Relaxed point defects in Cd2Si2AsP3 (P-4)

Each is one defect in a periodic cell, named by the atoms that it adds and removes. Nearby atoms may have rearranged, and its site needn't be the most stable one. Unless it was free, the lattice is the bulk crystal's, which may come from another functional.

One Cd vacancy (As8Cd15P24Si16, net moment 1.8 μB), relaxed in r2SCAN+rVV10:
63
Lattice="-8.113 -8.113 0 8.113 -8.113 0 0 24.3391 10.5387" pbc="T T T"
Cd -0.001 -8.112 -0.001
Cd -4.058 -4.055 0.006
Si 0.001 -12.227 0.09
Si -0.003 -3.995 0.089
As 1.959 -0.176 1.103
As -1.962 0.179 1.104
As 2.247 -8.253 1.349
As -2.249 -7.969 1.349
P -1.859 -4.226 1.359
P 6.251 -4.232 1.358
P -6.256 -3.884 1.359
P 1.859 -3.878 1.358
Cd -2.01 -1.99 2.622
Si 1.999 -2.015 2.625
Si -2.002 2.019 2.625
Cd 2.007 1.993 2.622
Si -2.037 -6.043 2.683
Cd 2.033 -6.019 2.728
Si -6.078 -2.066 2.683
Cd 6.077 -2.09 2.728
P -0.198 -6.262 3.982
P -4.217 -2.215 3.953
P 3.833 -2.209 3.965
P 0.18 -1.848 3.971
P -0.183 1.852 3.971
P -3.836 2.213 3.965
P 4.214 2.218 3.954
P 0.195 6.266 3.982
Cd -4.064 -0.001 5.253
Si -0.002 0.002 5.261
Cd 4.061 0.005 5.253
Si -4.058 4.058 5.27
Cd 0.001 4.052 5.286
Si 4.055 4.058 5.268
Si -0.001 8.115 5.279
Cd -0.003 12.178 5.286
P 2.216 3.899 6.584
P -2.213 4.279 6.575
P -1.852 7.932 6.569
P 6.263 7.919 6.559
P -6.266 8.311 6.559
P 1.849 8.297 6.569
P 2.21 11.95 6.575
P -2.219 12.331 6.583
Cd 6.017 10.149 7.813
Cd 2.093 14.194 7.812
Si -2.02 6.114 7.915
Cd 1.997 6.105 7.914
Cd -2 10.124 7.913
Si 2.018 10.115 7.915
Si -6.047 10.151 7.857
Si -2.07 14.191 7.857
P -4.23 9.973 9.182
P 3.878 9.974 9.184
As -0.142 13.978 9.189
P -3.886 14.37 9.182
P 4.233 14.368 9.184
As 0.14 18.477 9.189
As -0.173 6.145 9.428
As 0.17 10.085 9.428
Cd -4.058 12.171 10.534
Si -4.12 16.224 10.455
Si 4.117 16.231 10.454
